Relaxed point defects in AlNbCl8 (C2/c)

Each is one defect in a periodic cell, named by the atoms that it adds and removes. Nearby atoms may have rearranged, and its site needn't be the most stable one. Unless it was free, the lattice is the bulk crystal's, which may come from another functional.

Al in place of one Cl atom (Al7Cl47Nb6, charge +4), loosely relaxed in r2SCAN+rVV10:
60
Lattice="-5.8508 -6.9907 6.0269 5.8508 -6.9907 -6.0269 11.4566 0 5.9405" pbc="T T T"
Al 5.537 -6.392 -4.372
Cl 4.334 -7.859 -3.254
Cl 7.02 -6.349 -2.585
Al 5.592 -7.521 -1.289
Cl 4.626 -9.489 -0.574
Cl 10.036 -9.464 -0.507
Cl 10.095 -5.919 -0.437
Cl 4.257 -6.091 -0.325
Cl 4.33 -2.656 -0.332
Cl 7.024 -7.62 0.425
Cl 1.23 -4.321 0.394
Cl 1.225 -0.582 0.474
Cl 7.177 -11.455 0.557
Cl 1.174 -7.678 0.577
Cl 13 -8.096 0.665
Cl 6.991 -4.404 0.655
Nb 11.352 -9.494 1.268
Nb -0.129 -9.268 1.49
Nb 5.707 -2.34 1.511
Al 5.674 -5.996 1.624
Cl -1.289 -11.489 2.353
Cl 10.273 -11.444 2.37
Cl 1.645 -10.205 2.505
Cl 4.372 -7.683 2.545
Cl 4.349 -4.36 2.494
Cl -1.316 -4.341 2.488
Cl 4.253 -0.874 2.477
Cl 4.575 -11.376 2.582
Cl 10.125 -4.185 2.56
Cl 10.208 -8.166 2.667
Cl -1.474 -8.083 2.809
Cl 12.875 -6.002 3.411
Cl 7.01 -2.587 3.418
Cl 7.015 -6.231 3.464
Cl 7.24 -13.029 3.639
Cl 7.086 -9.521 3.614
Cl 1.451 -2.738 3.553
Cl 13.072 -9.841 3.739
Cl 1.264 -6.136 3.657
Cl 12.709 -2.461 3.711
Al -3.017 -4.575 3.777
Al 5.7 -7.891 4.424
Nb 11.398 -4.618 4.411
Nb 5.767 -11.568 4.578
Nb 0.312 -4.372 4.621
Al 11.22 -1.054 4.642
Cl 4.37 -9.517 5.321
Cl 9.892 -6.021 5.37
Cl -1.844 -5.509 5.435
Cl 10.234 -9.823 5.544
Cl 4.297 -6.244 5.538
Cl 9.946 -2.626 5.467
Cl 10.064 -13.263 5.585
Cl 7.081 -11.225 6.448
Cl 6.972 -7.713 6.414
Cl 1.348 -7.998 6.467
Cl 6.958 -4.398 6.59
Al 5.592 -6.196 7.34
Cl 4.361 -7.656 8.638
Cl 7.16 -6.27 9.287

Al in place of one Cl atom (Al7Cl47Nb6, charge +3, atomic moments summing to 0.9 μB), loosely relaxed in r2SCAN+rVV10:
60
Lattice="-5.8508 -6.9907 6.0269 5.8508 -6.9907 -6.0269 11.4566 0 5.9405" pbc="T T T"
Al 5.835 -6.173 -4.384
Cl 4.498 -7.676 -3.323
Cl 7.146 -6.171 -2.494
Al 5.792 -7.656 -1.374
Cl 4.502 -9.439 -0.565
Cl 10.078 -9.516 -0.502
Cl 4.413 -6.166 -0.355
Cl 10.047 -5.942 -0.392
Cl 4.325 -2.697 -0.314
Cl 7.068 -7.662 0.504
Cl 1.296 -4.31 0.46
Cl 1.312 -0.689 0.504
Cl 7.189 -11.476 0.646
Cl 13.02 -8.076 0.643
Cl 7.049 -4.406 0.691
Cl 1.415 -8.117 0.819
Cl 1.268 -11.317 0.882
Nb -0.329 -9.478 1.322
Nb 11.385 -9.468 1.278
Nb 5.713 -2.356 1.51
Al 5.711 -6.032 1.601
Cl 10.26 -11.409 2.391
Cl -1.325 -11.378 2.513
Cl 4.392 -4.373 2.484
Cl -1.372 -4.217 2.508
Cl 4.274 -0.882 2.485
Cl 10.189 -8.091 2.591
Cl 4.368 -7.667 2.587
Cl 4.36 -11.31 2.676
Cl 10.142 -4.262 2.659
Cl -1.236 -8.126 2.87
Cl 7.041 -2.558 3.412
Cl 7.013 -6.229 3.506
Cl 12.938 -6.023 3.506
Cl 1.349 -5.917 3.542
Cl 7.147 -12.976 3.646
Cl 6.997 -9.52 3.633
Cl 12.976 -9.785 3.659
Cl 12.727 -2.471 3.716
Cl 1.319 -2.442 3.669
Al -3.032 -4.507 3.811
Al 5.655 -7.853 4.469
Nb 11.468 -4.627 4.504
Nb 5.656 -11.544 4.593
Nb 0.233 -4.299 4.733
Al 11.284 -1.029 4.714
Cl 4.329 -9.483 5.4
Cl -1.871 -5.572 5.397
Cl 9.783 -9.463 5.512
Cl 9.992 -6.038 5.507
Cl 9.986 -2.609 5.495
Cl 10.177 -13.19 5.627
Cl 4.278 -6.222 5.586
Cl 1.305 -8.002 6.418
Cl 6.982 -11.236 6.482
Cl 6.942 -7.702 6.451
Cl 6.952 -4.402 6.599
Al 5.574 -6.171 7.398
Cl 4.366 -7.637 8.711
Cl 7.16 -6.235 9.3

Al in place of one Nb atom (Al7Cl48Nb5, charge -2), relaxed in r2SCAN+rVV10:
60
Lattice="-5.8508 -6.9907 6.0269 5.8508 -6.9907 -6.0269 11.4566 0 5.9405" pbc="T T T"
Al 5.83 -5.977 -4.527
Cl 4.404 -4.599 -3.617
Cl 4.55 -7.809 -3.455
Cl 7.162 -6.296 -2.571
Al 5.814 -7.853 -1.569
Cl 4.504 -9.53 -0.62
Cl 4.495 -6.271 -0.457
Cl 10.109 -6.013 -0.54
Cl 4.462 -2.737 -0.494
Cl 7.103 -11.373 0.382
Cl 7.108 -7.75 0.425
Cl 1.347 -4.245 0.387
Cl 1.265 -0.816 0.422
Cl 13.001 -8.021 0.522
Cl 1.493 -7.76 0.485
Cl 1.405 -11.587 0.592
Cl 7.108 -4.482 0.592
Nb 5.744 -2.447 1.381
Nb 11.524 -9.438 1.527
Al -0.023 -8.929 1.499
Al 5.76 -6.172 1.455
Cl 10.16 -11.473 2.317
Cl 4.437 -4.471 2.329
Cl 4.267 -1.03 2.384
Cl 10.05 -8.04 2.535
Cl -1.538 -7.762 2.517
Cl 10.163 -4.376 2.525
Cl 4.376 -11.314 2.595
Cl 4.422 -7.732 2.552
Cl -1.386 -4.244 2.608
Cl 1.165 -9.578 3.215
Cl 7.049 -2.643 3.32
Cl 7.161 -13.001 3.45
Cl 12.805 -9.727 3.405
Cl 7.05 -6.259 3.405
Cl 1.388 -5.955 3.463
Cl 12.958 -5.99 3.451
Cl 12.764 -2.538 3.529
Cl 7.038 -9.538 3.589
Cl 1.328 -2.567 3.663
Nb 11.498 -4.577 4.446
Nb 5.708 -11.573 4.468
Al 5.708 -7.849 4.468
Nb -0.083 -4.578 4.489
Cl 4.377 -9.538 5.345
Cl 10.09 -2.563 5.277
Cl 10.107 -13.284 5.483
Cl 4.364 -6.26 5.532
Cl -1.547 -5.986 5.48
Cl 10.023 -5.951 5.472
Cl 4.368 -2.643 5.615
Cl 10.249 -9.581 5.723
Cl 7.041 -11.31 6.341
Cl 1.366 -8.039 6.4
Cl 6.993 -7.733 6.384
Cl 6.98 -4.47 6.608
Al 5.656 -6.173 7.48
Cl 4.308 -7.748 8.513
Cl 6.922 -6.271 9.392
Al 5.603 -7.851 10.507

Nb in place of one Cl atom (Al6Cl47Nb7, charge +2, atomic moments summing to 1.7 μB), loosely relaxed in r2SCAN+rVV10:
60
Lattice="-5.8508 -6.9907 6.0269 5.8508 -6.9907 -6.0269 11.4566 0 5.9405" pbc="T T T"
Al 5.867 -6.325 -4.436
Cl 4.487 -7.929 -3.521
Cl 7.004 -6.365 -2.452
Al 5.636 -8.024 -1.509
Nb 1.408 -6.835 -0.911
Cl 4.384 -9.71 -0.637
Cl 4.019 -6.52 -0.626
Cl 10.035 -5.962 -0.576
Cl 4.452 -2.74 -0.391
Cl 1.582 -4.669 0.338
Cl 7.109 -11.316 0.461
Cl 12.948 -8.05 0.483
Cl 6.82 -7.718 0.504
Cl 1.382 -0.845 0.514
Cl 7.004 -4.541 0.615
Cl 1.323 -11.524 0.796
Cl 1.619 -8.281 1.136
Nb -0.349 -9.748 1.192
Nb 11.37 -9.416 1.347
Nb 5.766 -2.409 1.477
Al 5.854 -6.086 1.808
Cl 9.913 -8.01 2.356
Cl 4.408 -4.457 2.401
Cl -1.28 -11.518 2.498
Cl 10.305 -11.344 2.515
Cl 4.299 -1.01 2.495
Cl 4.272 -11.142 2.62
Cl 10.047 -4.588 2.569
Cl -1.226 -4.488 2.604
Cl -1.256 -8.214 2.663
Cl 4.43 -7.604 2.751
Cl 13.208 -5.734 2.909
Cl 7.097 -12.911 3.435
Cl 7.092 -2.706 3.371
Cl 6.978 -9.456 3.621
Cl 7.146 -6.207 3.625
Cl 12.886 -2.532 3.581
Cl 1.543 -6.054 3.653
Cl 1.269 -2.591 3.732
Cl 12.746 -8.977 3.77
Nb 11.595 -4.51 4.232
Nb 5.629 -11.511 4.449
Nb -0.014 -4.694 4.572
Al 5.739 -7.822 4.666
Cl 9.75 -9.679 5.37
Cl 10.296 -2.701 5.39
Cl 4.372 -9.463 5.482
Cl 10.474 -6.364 5.451
Cl 4.301 -2.721 5.524
Cl 10.164 -13.33 5.622
Cl -1.487 -6.096 5.569
Cl 4.481 -6.159 5.748
Cl 6.979 -11.242 6.319
Cl 1.409 -8.043 6.487
Cl 7.098 -7.671 6.55
Cl 7.102 -4.31 6.932
Al 5.764 -6.141 7.657
Cl 4.375 -7.708 8.665
Cl 7.022 -6.256 9.57
Al 5.67 -7.881 10.569

Nb in place of one Cl atom (Al6Cl47Nb7, charge +4, atomic moments summing to 1.7 μB), relaxed in r2SCAN+rVV10:
60
Lattice="-5.8508 -6.9907 6.0269 5.8508 -6.9907 -6.0269 11.4566 0 5.9405" pbc="T T T"
Al 5.951 -5.921 -4.507
Cl 4.613 -7.824 -3.421
Cl 7.246 -6.308 -2.61
Al 5.971 -7.761 -1.382
Cl 4.694 -9.556 -0.598
Cl 4.345 -2.521 -0.648
Cl 10.186 -5.986 -0.523
Cl 4.601 -6.261 -0.405
Cl 13.077 -7.944 0.426
Cl 7.293 -7.736 0.438
Cl 1.588 -7.952 0.479
Cl 1.531 -4.347 0.453
Cl 1.402 -0.827 0.465
Cl 1.489 -11.442 0.624
Cl 7.382 -11.325 0.562
Cl 7.175 -4.437 0.693
Nb 5.635 -2.582 1.144
Nb 11.641 -9.371 1.461
Nb 0.107 -9.335 1.47
Nb 0.072 -2.752 1.524
Al 5.901 -6.257 1.588
Cl 10.351 -11.433 2.345
Cl -1.277 -11.445 2.429
Cl -1.376 -7.923 2.446
Cl 4.594 -4.411 2.393
Cl 10.156 -8.007 2.501
Cl 10.118 -4.348 2.47
Cl 4.502 -11.298 2.617
Cl 4.518 -7.739 2.563
Cl 4.643 -1.188 2.605
Cl -1.296 -4.355 2.676
Cl 12.999 -9.627 3.331
Cl 1.379 -9.671 3.383
Cl 7.175 -6.26 3.449
Cl 13 -5.954 3.436
Cl 7.295 -12.977 3.51
Cl 7.156 -9.523 3.648
Cl 1.463 -6.001 3.639
Cl 12.797 -2.539 3.601
Cl 1.482 -2.624 3.656
Nb 11.449 -4.561 4.248
Nb 5.821 -11.563 4.517
Al 5.818 -7.89 4.542
Nb 0.164 -4.616 4.855
Cl 10.125 -2.559 5.347
Cl 4.468 -9.529 5.39
Cl 4.474 -6.243 5.526
Cl 10.152 -5.917 5.489
Cl 10.28 -13.248 5.568
Cl 10.262 -9.725 5.564
Cl 4.462 -2.672 5.597
Cl -1.406 -5.991 5.656
Cl 7.122 -11.293 6.419
Cl 7.111 -7.698 6.451
Cl 7.146 -4.405 6.564
Cl 1.544 -8.24 6.718
Al 5.8 -6.05 7.394
Cl 4.407 -7.681 8.534
Cl 7.116 -6.223 9.413
Al 5.703 -7.677 10.323

Nb in place of one Cl atom (Al6Cl47Nb7, charge +6), loosely relaxed in r2SCAN+rVV10:
60
Lattice="-5.8508 -6.9907 6.0269 5.8508 -6.9907 -6.0269 11.4566 0 5.9405" pbc="T T T"
Al 5.835 -6.169 -4.62
Cl 4.265 -4.484 -3.595
Cl 4.321 -7.796 -3.418
Cl 7.093 -6.18 -2.703
Nb 2.722 -7.673 -1.393
Al 6.07 -7.714 -1.422
Cl 4.448 -6.047 -0.757
Cl 10.083 -5.966 -0.62
Cl 4.315 -9.183 -0.402
Cl 4.436 -2.677 -0.424
Cl 6.941 -11.079 0.404
Cl 12.856 -8.101 0.441
Cl 1.141 -0.866 0.435
Cl 7.113 -7.582 0.505
Cl 1.618 -7.217 0.501
Cl 1.14 -11.43 0.608
Cl 7.055 -4.433 0.598
Nb 11.201 -9.521 1.032
Nb 5.758 -2.302 1.455
Nb -0.383 -9.624 1.765
Al 5.986 -5.925 1.898
Cl 9.856 -4.409 2.263
Cl 10.251 -11.358 2.362
Cl 10.088 -8.113 2.398
Cl 4.428 -4.389 2.374
Cl 4.285 -0.885 2.416
Cl 4.387 -11.182 2.579
Cl 4.584 -7.568 2.605
Cl -1.625 -8.022 2.709
Cl -1.406 -4.242 2.762
Cl 1.482 -9.327 3.003
Cl 12.894 -5.974 3.31
Cl 7.196 -12.896 3.419
Cl 7.054 -2.623 3.358
Cl 1.518 -6.057 3.604
Cl 1.149 -2.48 3.641
Cl 7.127 -9.477 3.68
Cl 13.065 -9.449 3.711
Cl 7.26 -6.184 3.667
Cl 12.793 -2.713 3.73
Nb 11.066 -4.27 4.075
Nb 5.72 -11.52 4.44
Nb 0.01 -4.715 4.526
Al 5.804 -7.872 4.607
Cl 4.061 -2.648 5.28
Cl 9.967 -2.58 5.25
Cl 4.399 -9.476 5.382
Cl 10.339 -5.806 5.527
Cl 9.971 -13.242 5.602
Cl 10.383 -9.21 5.593
Cl 4.465 -6.215 5.617
Cl -1.507 -5.997 5.57
Cl 6.99 -11.32 6.406
Cl 1.421 -7.974 6.459
Cl 7.094 -7.7 6.552
Cl 7.025 -4.323 6.744
Al 5.722 -6.154 7.497
Cl 4.338 -7.709 8.595
Cl 6.968 -6.206 9.5
Al 5.533 -7.615 10.477

Nb in place of one Cl atom (Al6Cl47Nb7, charge +3, atomic moments summing to 0.9 μB), loosely relaxed in r2SCAN+rVV10:
60
Lattice="-5.8508 -6.9907 6.0269 5.8508 -6.9907 -6.0269 11.4566 0 5.9405" pbc="T T T"
Al 5.856 -6.369 -4.43
Cl 4.461 -7.928 -3.512
Cl 6.958 -6.346 -2.446
Al 5.637 -8.051 -1.504
Nb 1.429 -6.832 -0.926
Cl 4.378 -9.722 -0.642
Cl 3.962 -6.527 -0.614
Cl 10.041 -5.951 -0.571
Cl 4.458 -2.743 -0.398
Cl 1.556 -4.67 0.345
Cl 7.119 -11.319 0.443
Cl 12.907 -8.051 0.47
Cl 6.801 -7.712 0.497
Cl 1.389 -0.831 0.509
Cl 7.015 -4.54 0.625
Cl 1.301 -11.502 0.844
Cl 1.648 -8.328 1.095
Nb -0.323 -9.714 1.267
Nb 11.312 -9.439 1.263
Nb 5.779 -2.407 1.482
Al 5.872 -6.074 1.835
Cl 9.888 -8.044 2.33
Cl 4.408 -4.456 2.395
Cl -1.324 -11.475 2.492
Cl 10.289 -11.334 2.499
Cl 4.306 -1.006 2.487
Cl 4.298 -11.131 2.618
Cl 10.042 -4.588 2.579
Cl -1.228 -4.506 2.598
Cl -1.239 -8.205 2.673
Cl 4.445 -7.605 2.757
Cl 13.202 -5.724 2.918
Cl 7.103 -12.914 3.433
Cl 7.099 -2.702 3.372
Cl 7.01 -9.457 3.641
Cl 7.161 -6.208 3.644
Cl 1.533 -6.088 3.638
Cl 12.892 -2.524 3.584
Cl 1.261 -2.596 3.711
Cl 12.748 -8.923 3.79
Nb 11.584 -4.478 4.226
Nb 5.642 -11.512 4.45
Nb -0.005 -4.707 4.568
Al 5.75 -7.833 4.671
Cl 9.839 -9.711 5.418
Cl 10.492 -6.393 5.426
Cl 4.264 -2.741 5.447
Cl 10.309 -2.693 5.394
Cl 4.393 -9.471 5.495
Cl 10.157 -13.317 5.641
Cl -1.485 -6.096 5.572
Cl 4.482 -6.173 5.75
Cl 7.013 -11.25 6.32
Cl 1.415 -8.044 6.485
Cl 7.111 -7.67 6.566
Cl 7.084 -4.297 6.925
Al 5.759 -6.147 7.649
Cl 4.374 -7.704 8.677
Cl 7.016 -6.232 9.574
Al 5.669 -7.846 10.566

Nb in place of one Cl atom (Al6Cl47Nb7, charge +5, atomic moments summing to 0.9 μB), loosely relaxed in r2SCAN+rVV10:
60
Lattice="-5.8508 -6.9907 6.0269 5.8508 -6.9907 -6.0269 11.4566 0 5.9405" pbc="T T T"
Al 5.854 -6.19 -4.609
Cl 4.316 -7.78 -3.455
Cl 7.065 -6.187 -2.665
Nb 2.677 -7.714 -1.456
Al 6.02 -7.731 -1.364
Cl 4.446 -6.088 -0.732
Cl 10.097 -5.959 -0.624
Cl 4.354 -9.253 -0.488
Cl 4.402 -2.656 -0.409
Cl 6.993 -11.092 0.4
Cl 12.899 -8.073 0.431
Cl 7.135 -7.575 0.534
Cl 1.602 -7.312 0.491
Cl 1.195 -0.852 0.459
Cl 1.15 -11.423 0.64
Cl 7.034 -4.418 0.59
Nb 11.292 -9.49 1.156
Nb 5.735 -2.299 1.463
Nb -0.38 -9.619 1.761
Al 5.958 -5.941 1.857
Cl 9.836 -4.372 2.269
Cl 10.269 -11.364 2.4
Cl 10.077 -8.076 2.43
Cl 4.42 -4.386 2.379
Cl 4.273 -0.883 2.444
Cl -1.598 -11.448 2.452
Cl 4.39 -11.171 2.57
Cl 4.561 -7.572 2.598
Cl -1.611 -7.991 2.687
Cl -1.348 -4.223 2.696
Cl 1.446 -9.354 3.076
Cl 12.764 -6 3.282
Cl 7.2 -12.883 3.41
Cl 7.048 -2.609 3.358
Cl 13.007 -9.534 3.561
Cl 7.223 -6.166 3.65
Cl 1.488 -6.032 3.593
Cl 7.114 -9.458 3.665
Cl 12.787 -2.671 3.715
Cl 1.192 -2.447 3.666
Nb 11.115 -4.329 4.046
Nb 5.722 -11.507 4.429
Nb 0.009 -4.65 4.517
Al 5.788 -7.849 4.596
Cl 10.036 -2.566 5.243
Cl 4.391 -9.469 5.373
Cl 4.158 -2.661 5.387
Cl 10.024 -13.25 5.593
Cl 10.353 -9.252 5.589
Cl 4.456 -6.206 5.625
Cl -1.522 -5.929 5.556
Cl 10.313 -5.763 5.569
Cl 6.998 -11.297 6.388
Cl 1.389 -7.964 6.456
Cl 7.083 -7.702 6.534
Cl 7.039 -4.352 6.741
Al 5.719 -6.157 7.519
Cl 4.332 -7.706 8.584
Cl 6.97 -6.243 9.504
Al 5.557 -7.712 10.481

Nb in place of one Al atom (Al5Cl48Nb7, charge +2), loosely relaxed in r2SCAN+rVV10:
60
Lattice="-5.8508 -6.9907 6.0269 5.8508 -6.9907 -6.0269 11.4566 0 5.9405" pbc="T T T"
Nb 5.828 -6.141 -4.53
Cl 4.447 -7.751 -3.425
Cl 7.192 -6.276 -2.575
Al 5.793 -7.985 -1.274
Cl 4.398 -9.582 -0.565
Cl 4.518 -6.287 -0.491
Cl 10.102 -5.974 -0.528
Cl 4.434 -2.689 -0.451
Cl 7.097 -11.29 0.364
Cl 12.989 -8.003 0.446
Cl 1.335 -4.281 0.356
Cl 1.36 -0.761 0.391
Cl 1.465 -7.84 0.518
Cl 7.147 -7.74 0.486
Cl 1.369 -11.402 0.612
Cl 7.091 -4.468 0.589
Nb 11.508 -9.412 1.445
Nb -0.022 -9.188 1.498
Al 5.783 -6.106 1.539
Nb 5.756 -2.421 1.464
Cl 10.175 -11.46 2.322
Cl 4.407 -4.453 2.324
Cl -1.413 -11.404 2.383
Cl 10.046 -8.019 2.479
Cl -1.507 -7.838 2.479
Cl 4.429 -7.715 2.521
Cl 10.17 -4.3 2.545
Cl 4.275 -1.012 2.463
Cl 4.363 -11.32 2.575
Cl -1.375 -4.279 2.64
Cl 7.161 -12.963 3.435
Cl 1.237 -9.682 3.352
Cl 12.831 -9.677 3.36
Cl 7.058 -6.239 3.44
Cl 12.936 -6.055 3.433
Cl 7.062 -2.673 3.353
Cl 1.432 -5.965 3.491
Cl 12.869 -2.595 3.474
Cl 7.04 -9.524 3.598
Cl 1.222 -2.489 3.654
Nb 11.478 -4.625 4.411
Nb 5.706 -11.555 4.467
Al 5.706 -7.849 4.468
Nb -0.062 -4.623 4.525
Cl 4.372 -9.524 5.336
Cl 10.195 -2.489 5.282
Cl 9.983 -5.966 5.446
Cl 10.072 -13.266 5.482
Cl 4.356 -6.238 5.496
Cl -1.52 -6.052 5.503
Cl 10.173 -9.681 5.584
Cl 4.352 -2.675 5.583
Cl 7.049 -11.32 6.358
Cl 6.985 -7.717 6.414
Cl 1.367 -8.019 6.457
Cl 7.008 -4.453 6.612
Al 5.632 -6.107 7.397
Cl 4.27 -7.742 8.45
Cl 6.898 -6.287 9.426
Al 5.625 -7.986 10.209

Nb in place of one Al atom (Al5Cl48Nb7, charge +1, atomic moments summing to 0.9 μB), loosely relaxed in r2SCAN+rVV10:
60
Lattice="-5.8508 -6.9907 6.0269 5.8508 -6.9907 -6.0269 11.4566 0 5.9405" pbc="T T T"
Nb 5.829 -6.125 -4.531
Cl 4.433 -7.747 -3.348
Cl 7.19 -6.335 -2.513
Al 5.792 -7.929 -1.364
Cl 4.437 -9.571 -0.565
Cl 10.106 -5.983 -0.529
Cl 4.485 -6.276 -0.442
Cl 4.434 -2.69 -0.437
Cl 1.377 -0.755 0.314
Cl 7.113 -11.324 0.375
Cl 12.986 -8.008 0.444
Cl 1.337 -4.292 0.359
Cl 1.462 -7.859 0.51
Cl 7.11 -7.754 0.479
Cl 1.372 -11.321 0.614
Cl 7.087 -4.47 0.595
Nb 11.51 -9.42 1.442
Nb -0.023 -9.23 1.498
Al 5.766 -6.125 1.52
Nb 5.755 -2.428 1.467
Cl 10.179 -11.463 2.314
Cl -1.416 -11.322 2.379
Cl 4.416 -4.452 2.351
Cl 10.046 -8.019 2.468
Cl -1.507 -7.859 2.489
Cl 4.414 -7.722 2.542
Cl 10.154 -4.334 2.533
Cl 4.278 -1.018 2.466
Cl 4.366 -11.318 2.582
Cl -1.378 -4.291 2.637
Cl 12.83 -9.68 3.347
Cl 7.159 -12.972 3.436
Cl 1.257 -9.631 3.376
Cl 7.052 -6.249 3.426
Cl 12.945 -6.023 3.423
Cl 7.071 -2.669 3.357
Cl 1.421 -5.975 3.493
Cl 12.83 -2.581 3.474
Cl 7.036 -9.531 3.588
Cl 1.245 -2.533 3.659
Nb 11.474 -4.605 4.411
Nb 5.706 -11.561 4.467
Al 5.707 -7.853 4.467
Nb -0.058 -4.604 4.525
Cl 4.376 -9.53 5.345
Cl 10.172 -2.533 5.277
Cl 10.074 -13.327 5.421
Cl 9.993 -5.973 5.445
Cl 4.363 -6.249 5.509
Cl -1.53 -6.021 5.512
Cl 10.154 -9.631 5.561
Cl 4.344 -2.67 5.579
Cl 7.046 -11.316 6.352
Cl 7 -7.723 6.392
Cl 1.368 -8.018 6.467
Cl 6.999 -4.453 6.585
Al 5.65 -6.126 7.415
Cl 4.305 -7.755 8.456
Cl 6.931 -6.277 9.377
Al 5.623 -7.93 10.3
